Relaxed crystal structures

Si11C13 (Cm), relaxed in HSE06:
{"group": "Cm", "cell": {"a": 8.614, "b": 18.17, "c": 3.08, "beta": 91.39}, "sites": [["C", "2a", 0.973, 0, 0.14], ["Si", "4b", -0.0017, 0.1632, 0.0169], ["Si", "4b", -0.0016, 0.3341, 0.0074], ["Si", "2a", -0.0058, 0.5, 0.0048], ["C", "2a", 0.1125, 0, 0.3653], ["C", "4b", 0.1213, 0.167, 0.5174], ["C", "4b", 0.126, 0.3353, 0.5163], ["C", "2a", 0.118, 0.5, 0.5136], ["Si", "4b", 0.2399, 0.0825, 0.4775], ["Si", "4b", 0.2484, 0.2505, 0.5129], ["Si", "4b", 0.2518, 0.4205, 0.5312], ["C", "4b", 0.8818, 0.0732, 0.0413], ["C", "4b", 0.8734, 0.2484, 0.0161], ["C", "4b", 0.8675, 0.417, 0.9884]]}

Si39C41 (Cm), relaxed in HSE06:
{"group": "Cm", "cell": {"a": 21.199, "b": 6.125, "c": 13.005, "beta": 105.77}, "sites": [["C", "2a", 0, 0, 0], ["Si", "2a", -0.0005, 0.5, 0.0001], ["Si", "4b", 0.1234, 0.2442, -0.0002], ["Si", "2a", 0.2516, 0, -0.0006], ["Si", "2a", 0.2489, 0.5, -0.0007], ["Si", "4b", 0.8776, 0.2465, 0], ["C", "2a", 0.0223, 0, 0.1319], ["C", "2a", 0.0252, 0.5, 0.149], ["C", "4b", 0.1502, 0.2499, 0.1493], ["C", "2a", 0.2754, 0, 0.1493], ["C", "2a", 0.2748, 0.5, 0.1492], ["C", "4b", 0.9001, 0.2498, 0.1493], ["Si", "2a", 0.1152, 0, 0.195], ["Si", "2a", 0.1168, 0.5, 0.1989], ["Si", "4b", 0.2418, 0.2497, 0.199], ["Si", "2a", 0.367, 0, 0.1988], ["Si", "2a", 0.3666, 0.5, 0.1989], ["Si", "4b", 0.9916, 0.2473, 0.1945], ["C", "2a", 0.1407, 0, 0.3466], ["C", "2a", 0.1419, 0.5, 0.349], ["C", "4b", 0.2668, 0.2498, 0.3492], ["C", "2a", 0.3919, 0, 0.3488], ["C", "2a", 0.3917, 0.5, 0.349], ["C", "4b", 0.0168, 0.2477, 0.3459], ["Si", "2a", 0.2331, 0, 0.3985], ["Si", "2a", 0.2336, 0.5, 0.3994], ["Si", "4b", 0.3586, 0.2494, 0.3994], ["Si", "2a", 0.4836, 0, 0.3966], ["Si", "2a", 0.4835, 0.5, 0.3978], ["Si", "4b", 0.1083, 0.2496, 0.3983], ["C", "2a", 0.2586, 0, 0.5499], ["C", "2a", 0.2588, 0.5, 0.5501], ["C", "4b", 0.3839, 0.2493, 0.5501], ["C", "2a", 0.5087, 0, 0.5483], ["C", "2a", 0.5086, 0.5, 0.5485], ["C", "4b", 0.1335, 0.2497, 0.5493], ["Si", "2a", 0.1835, 0, 0.5993], ["Si", "2a", 0.1833, 0.5, 0.5991], ["Si", "4b", 0.3089, 0.2504, 0.6], ["Si", "2a", 0.4343, 0, 0.6004], ["Si", "2a", 0.4336, 0.5, 0.5984], ["Si", "4b", 0.0584, 0.2497, 0.5992], ["C", "2a", 0.2088, 0, 0.7495], ["C", "2a", 0.2081, 0.5, 0.7494], ["C", "4b", 0.3343, 0.2514, 0.7508], ["C", "2a", 0.4597, 0, 0.7522], ["C", "2a", 0.4584, 0.5, 0.7474], ["C", "4b", 0.0831, 0.2492, 0.75], ["Si", "2a", 0.1338, 0, 0.7996], ["Si", "2a", 0.1326, 0.5, 0.7993], ["Si", "4b", 0.2588, 0.251, 0.7995], ["Si", "2a", 0.8861, 0, 0.8021], ["Si", "2a", 0.8838, 0.5, 0.8004], ["Si", "4b", 0.0082, 0.2447, 0.8021], ["C", "2a", 0.1597, 0, 0.95], ["C", "2a", 0.1552, 0.5, 0.9497], ["C", "4b", 0.2847, 0.2538, 0.9499], ["C", "2a", 0.9194, 0, 0.9555], ["C", "2a", 0.9084, 0.5, 0.9504], ["C", "4b", 0.0299, 0.2233, 0.9551]]}

Si39C41 (Cm), relaxed in HSE06:
{"group": "Cm", "cell": {"a": 10.603, "b": 12.243, "c": 13.006, "beta": 105.77}, "sites": [["C", "2a", 0, 0, 0], ["Si", "4b", -0.0005, 0.2475, 0], ["Si", "2a", 0.0014, 0.5, -0.0003], ["Si", "4b", 0.2466, 0.1221, 0.0003], ["Si", "4b", 0.7555, 0.1243, 0.0002], ["C", "2a", 0.0445, 0, 0.1323], ["C", "4b", 0.0503, 0.2504, 0.1494], ["C", "2a", 0.0507, 0.5, 0.1495], ["C", "4b", 0.3003, 0.1249, 0.1497], ["C", "4b", 0.8005, 0.1251, 0.1496], ["Si", "2a", 0.2302, 0, 0.1954], ["Si", "4b", 0.2336, 0.25, 0.1991], ["Si", "2a", 0.2339, 0.5, 0.1992], ["Si", "4b", 0.9833, 0.1238, 0.1951], ["Si", "4b", 0.9834, 0.3751, 0.199], ["C", "2a", 0.2811, 0, 0.3471], ["C", "4b", 0.2837, 0.2501, 0.3492], ["C", "2a", 0.2837, 0.5, 0.3492], ["C", "4b", 0.0338, 0.1239, 0.3467], ["C", "4b", 0.0334, 0.375, 0.349], ["Si", "2a", 0.4657, 0, 0.3983], ["Si", "4b", 0.4671, 0.2506, 0.3984], ["Si", "2a", 0.4673, 0.5, 0.3985], ["Si", "4b", 0.2168, 0.125, 0.3991], ["Si", "4b", 0.2169, 0.375, 0.3993], ["C", "2a", 0.5165, 0, 0.5494], ["C", "4b", 0.5174, 0.2502, 0.5498], ["C", "2a", 0.5173, 0.5, 0.5492], ["C", "4b", 0.2671, 0.1252, 0.5503], ["C", "4b", 0.2671, 0.3749, 0.5497], ["Si", "2a", 0.367, 0, 0.5997], ["Si", "4b", 0.3675, 0.2504, 0.6001], ["Si", "2a", 0.3669, 0.5, 0.5984], ["Si", "4b", 0.1168, 0.1249, 0.6002], ["Si", "4b", 0.1174, 0.3753, 0.5997], ["C", "2a", 0.4174, 0, 0.7499], ["C", "4b", 0.4179, 0.2506, 0.7511], ["C", "2a", 0.4164, 0.5, 0.7474], ["C", "4b", 0.1662, 0.1247, 0.7509], ["C", "4b", 0.1684, 0.3757, 0.7505], ["Si", "2a", 0.7718, 0, 0.8021], ["Si", "4b", 0.7667, 0.2505, 0.8002], ["Si", "2a", 0.7673, 0.5, 0.8003], ["Si", "4b", 0.0158, 0.1222, 0.8023], ["Si", "4b", 0.0181, 0.3749, 0.7999], ["C", "2a", 0.8385, 0, 0.9556], ["C", "4b", 0.815, 0.2524, 0.9504], ["C", "2a", 0.818, 0.5, 0.9505], ["C", "4b", 0.0585, 0.1107, 0.9556], ["C", "4b", 0.0705, 0.3742, 0.9502]]}

Si39C41 (Pm), relaxed in HSE06:
{"group": "Pm", "cell": {"a": 5.3, "b": 6.125, "c": 25.091, "beta": 94.03}, "sites": [["C", "1a", 0, 0, 0], ["Si", "1b", -0.0053, 0.5, -0.0003], ["Si", "2c", 0.5012, 0.2419, 0], ["C", "1a", 0.0216, 0, 0.0655], ["C", "1b", 0.024, 0.5, 0.0739], ["C", "2c", 0.524, 0.25, 0.0742], ["Si", "1a", 0.3614, 0, 0.0968], ["Si", "1b", 0.3657, 0.5, 0.0985], ["Si", "2c", 0.8668, 0.2472, 0.0965], ["C", "1a", 0.387, 0, 0.1723], ["C", "1b", 0.3907, 0.5, 0.1733], ["C", "2c", 0.8921, 0.2477, 0.1721], ["Si", "1a", 0.731, 0, 0.1974], ["Si", "1b", 0.7337, 0.5, 0.1972], ["Si", "2c", 0.2322, 0.2496, 0.1981], ["C", "1a", 0.7567, 0, 0.273], ["C", "1b", 0.7584, 0.5, 0.2728], ["C", "2c", 0.2576, 0.2498, 0.2734], ["Si", "1a", 0.4324, 0, 0.2983], ["Si", "1b", 0.4329, 0.5, 0.2981], ["Si", "2c", 0.9323, 0.2499, 0.2981], ["C", "1a", 0.4575, 0, 0.3736], ["C", "1b", 0.4577, 0.5, 0.3734], ["C", "2c", 0.9572, 0.25, 0.3734], ["Si", "1a", 0.1323, 0, 0.3987], ["Si", "1b", 0.1324, 0.5, 0.3987], ["Si", "2c", 0.6324, 0.25, 0.3988], ["C", "1a", 0.1574, 0, 0.4742], ["C", "1b", 0.1575, 0.5, 0.4742], ["C", "2c", 0.6574, 0.25, 0.4742], ["Si", "1a", 0.4992, 0, 0.4992], ["Si", "1b", 0.4992, 0.5, 0.4992], ["Si", "2c", -0.0008, 0.25, 0.4992], ["C", "1a", 0.5243, 0, 0.5745], ["C", "1b", 0.5245, 0.5, 0.5745], ["C", "2c", 0.0244, 0.25, 0.5745], ["Si", "1a", 0.8661, 0, 0.5997], ["Si", "1b", 0.8663, 0.5, 0.5996], ["Si", "2c", 0.3662, 0.2501, 0.5996], ["C", "1a", 0.8912, 0, 0.675], ["C", "1b", 0.8916, 0.5, 0.6749], ["C", "2c", 0.3913, 0.2503, 0.6749], ["Si", "1a", 0.2336, 0, 0.7], ["Si", "1b", 0.2332, 0.5, 0.7003], ["Si", "2c", 0.733, 0.2505, 0.7002], ["C", "1a", 0.2588, 0, 0.7753], ["C", "1b", 0.2588, 0.5, 0.776], ["C", "2c", 0.7582, 0.2508, 0.7757], ["Si", "1a", 0.933, 0, 0.7997], ["Si", "1b", 0.9342, 0.5, 0.8012], ["Si", "2c", 0.4331, 0.2491, 0.8009], ["C", "1a", 0.9578, 0, 0.874], ["C", "1b", 0.9599, 0.5, 0.877], ["C", "2c", 0.4578, 0.248, 0.8764], ["Si", "1a", 0.6414, 0, 0.9016], ["Si", "1b", 0.6304, 0.5, 0.9006], ["Si", "2c", 0.1307, 0.244, 0.9014], ["C", "1a", 0.6991, 0, 0.9779], ["C", "1b", 0.6464, 0.5, 0.9753], ["C", "2c", 0.1442, 0.2209, 0.9776]]}

Si15C17 (Pm), relaxed in r2SCAN:
{"group": "Pm", "cell": {"a": 5.275, "b": 6.101, "c": 9.976, "beta": 90.01}, "sites": [["C", "1a", 0, 0, 0], ["Si", "1b", 0.9955, 0.5, -0.0004], ["Si", "2c", 0.5016, 0.2425, 0.0003], ["C", "1a", 0.0001, 0, 0.1661], ["C", "1b", 0, 0.5, 0.1859], ["C", "2c", 0.4998, 0.2503, 0.1864], ["Si", "1a", 0.3301, 0, 0.244], ["Si", "1b", 0.3337, 0.5, 0.2488], ["Si", "2c", 0.8348, 0.2476, 0.2441], ["C", "1a", 0.3304, 0, 0.4336], ["C", "1b", 0.3344, 0.5, 0.4376], ["C", "2c", 0.8345, 0.2486, 0.4344], ["Si", "1a", -0.0002, 0, 0.4975], ["Si", "1b", 0.0007, 0.5, 0.4989], ["Si", "2c", 0.4998, 0.2483, 0.4983], ["C", "1a", 0, 0, 0.6837], ["C", "1b", 0.0006, 0.5, 0.6894], ["C", "2c", 0.4996, 0.2477, 0.6882], ["Si", "1a", 0.6741, 0, 0.7524], ["Si", "1b", 0.6638, 0.5, 0.7494], ["Si", "2c", 0.164, 0.2445, 0.7517], ["C", "1a", 0.7048, 0, 0.9441], ["C", "1b", 0.6556, 0.5, 0.9373], ["C", "2c", 0.153, 0.2226, 0.9432]]}

Si32C31 (P-42m), relaxed in HSE06:
{"group": "P-42m", "cell": {"a": 8.631, "c": 8.804}, "sites": [["C", "1b", 0.5, 0.5, 0.5], ["C", "1c", 0, 0, 0.5], ["C", "1d", 0.5, 0.5, 0], ["C", "2e", 0.5, 0, 0], ["C", "2f", 0.5, 0, 0.5], ["C", "4n", 0.2393, 0.2393, 0.0026], ["C", "4n", 0.2524, 0.2524, 0.4977], ["C", "8o", 0.2523, 0.9977, 0.2557], ["C", "8o", 0.2496, 0.501, 0.2479], ["Si", "4n", 0.111, 0.111, 0.1408], ["Si", "4n", 0.6245, 0.6245, 0.6261], ["Si", "4n", 0.3715, 0.3715, 0.1249], ["Si", "8o", 0.377, 0.1255, 0.3749], ["Si", "4n", 0.1275, 0.1275, 0.6206], ["Si", "8o", 0.6275, 0.1233, 0.1242]]}

SiC (P-6m2), relaxed in HSE06:
{"group": "P-6m2", "cell": {"a": 3.074, "c": 30.453}, "sites": [["C", "2g", 0, 0, 0.0267], ["Si", "2h", "1/3", "2/3", 0.0483], ["C", "2h", "1/3", "2/3", 0.1101], ["Si", "2i", "2/3", "1/3", 0.1307], ["C", "2i", "2/3", "1/3", 0.1925], ["Si", "2g", 0, 0, 0.2131], ["C", "2g", 0, 0, 0.275], ["Si", "2h", "1/3", "2/3", 0.2956], ["C", "2h", "1/3", "2/3", 0.3574], ["Si", "2i", "2/3", "1/3", 0.378], ["C", "2i", "2/3", "1/3", 0.4398], ["Si", "2g", 0, 0, 0.4607]]}
